Relaxed surfaces of ZnSb2 (Pna21)

Miller indices refer to the conventional cell with roughly a = 10.6 Å, b = 6.0 Å, c = 6.0 Å. A slab's termination, or an adsorbate's site, needn't be the most stable one. Unless it was free, the lattice is the bulk crystal's, which may come from another functional.

A (100) slab (8 Sb and 4 Zn atoms), relaxed in r2SCAN:
12
Lattice="5.9501 0 0 0 5.9506 0 0 0 22.8001" pbc="T T F"
Sb 0.431 1.867 6.94
Zn 2.168 3.642 7.726
Sb 4.482 2.895 8.726
Sb 1.625 0.024 8.772
Zn 3.637 0.948 10.28
Sb 5.502 4.993 10.376
Sb 2.527 2.018 12.424
Zn 0.662 3.923 12.52
Sb 4.6 2.999 14.028
Sb 1.507 5.87 14.075
Zn 5.143 0.667 15.074
Sb 3.406 4.842 15.86

A (110) slab (16 Sb and 8 Zn atoms), relaxed in r2SCAN:
24
Lattice="5.9506 0 0 0 12.1231 0 0 0 24.1619" pbc="T T F"
Sb 5.496 0.757 7.931
Sb 3.005 7.112 7.858
Sb 1.924 11.273 8.097
Zn 0.885 2.893 8.182
Zn 1.147 8.835 8.692
Sb 2.161 4.823 9.245
Sb 4.882 7.938 9.876
Sb 4.843 1.278 10.641
Sb 2.698 11.503 10.785
Zn 3.968 3.735 10.855
Sb 5.899 5.528 10.899
Zn 3.746 9.297 11.867
Zn 0.771 0.347 12.295
Sb 2.923 4.116 13.262
Zn 0.993 5.91 13.307
Sb 5.674 10.265 13.377
Sb 1.868 8.366 13.52
Sb 1.907 1.707 14.286
Sb 5.136 4.821 14.917
Zn 4.122 0.809 15.47
Zn 3.86 6.751 15.98
Sb 4.899 10.495 16.065
Sb 2.521 8.888 16.231
Sb 0.03 2.533 16.304

A (301) slab (32 Sb and 16 Zn atoms), relaxed in r2SCAN with the first 19 atoms held:
48
Lattice="5.9501 0 0 0 20.7426 0 0 0 27.0367" pbc="T T F"
Zn 2.399 3.832 11.222
Sb 5.425 18.784 11.443
Sb 2.45 15.183 11.685
Sb 4.359 2.215 12.013
Sb 1.384 12.571 12.039
Zn 3.551 20.467 12.321
Zn 0.576 16.764 12.738
Sb 3.5 10.973 12.958
Sb 0.525 7.373 13.2
Sb 4.566 15.147 13.528
Sb 1.591 4.76 13.554
Zn 5.374 12.657 13.836
Zn 2.399 8.953 14.253
Sb 5.425 3.163 14.473
Sb 2.45 20.305 14.715
Sb 4.359 7.336 15.043
Sb 1.384 17.692 15.069
Zn 3.551 4.846 15.351
Zn 0.576 1.143 15.768
Sb 0.402 17.839 6.944
Sb 1.594 15.319 7.533
Sb 2.554 10.072 8.499
Zn 2.059 19.048 8.531
Sb 5.7 13.796 8.736
Sb 4.382 17.893 8.928
Sb 1.397 7.545 9.07
Zn 3.716 15.388 9.355
Zn 0.724 11.533 9.683
Sb 0.438 2.361 10.053
Sb 3.301 6.042 10.208
Sb 4.566 10.116 10.446
Sb 1.532 20.522 10.598
Zn 5.256 7.625 10.865
Sb 3.405 15.983 16.003
Sb 0.475 12.45 16.252
Zn 5.111 17.912 16.416
Sb 1.581 9.859 16.574
Sb 4.488 20.4 16.645
Zn 2.766 13.538 16.977
Sb 5.466 8.219 17.521
Sb 2.466 4.658 17.745
Zn 3.834 10.28 17.89
Sb 1.372 2.053 18.111
Zn 0.172 5.749 18.451
Sb 4.68 12.645 18.486
Sb 3.325 0.341 19.152
Zn 4.96 2.417 19.331
Sb 4.225 4.828 19.954

A (310) slab (32 Sb and 16 Zn atoms), relaxed in r2SCAN with the first 19 atoms held:
48
Lattice="5.9506 0 0 0 20.7411 0 0 0 27.0249" pbc="T T F"
Zn 3.853 18.162 11.211
Zn 0.877 3.096 11.382
Zn 3.853 6.799 11.798
Sb 2.863 9.252 12.093
Sb 5.839 19.638 12.12
Sb 4.932 1.535 12.423
Sb 1.957 5.135 12.665
Sb 4.932 11.002 12.957
Sb 1.957 14.602 13.2
Sb 5.839 6.885 13.529
Sb 2.863 17.24 13.503
Zn 0.877 9.338 13.825
Zn 3.853 13.041 14.241
Zn 0.877 18.716 14.412
Zn 3.853 1.678 14.828
Sb 2.863 4.131 15.123
Sb 5.839 14.517 15.15
Sb 4.932 17.155 15.453
Sb 1.957 0.015 15.695
Sb 1.847 4.15 6.911
Sb 3.009 6.71 7.145
Zn 3.563 2.982 8.48
Zn 1.164 7.744 8.655
Sb 2.728 14.625 8.886
Sb 5.906 4.001 9.059
Zn 3.563 12.216 9.309
Sb 4.86 6.576 9.363
Sb 1.923 10.16 9.598
Sb 1.882 19.626 10.058
Sb 4.652 15.893 10.343
Sb 2.815 1.49 10.517
Sb 5.886 11.964 10.505
Zn 0.859 14.447 10.807
Sb 4.828 5.997 16.009
Sb 1.888 9.556 16.247
Zn 0.609 4.089 16.415
Sb 2.894 12.142 16.548
Sb 5.753 1.64 16.655
Zn 4.137 8.425 16.98
Zn 0.757 13.355 17.497
Zn 3.729 17.208 17.823
Sb 2.889 19.729 18.136
Sb 1.579 15.723 18.223
Sb 0.055 9.432 18.468
Sb 4.813 11.977 18.665
Sb 4.776 0.861 19.164
Zn 0.479 19.559 19.225
Sb 5.675 17.1 19.655
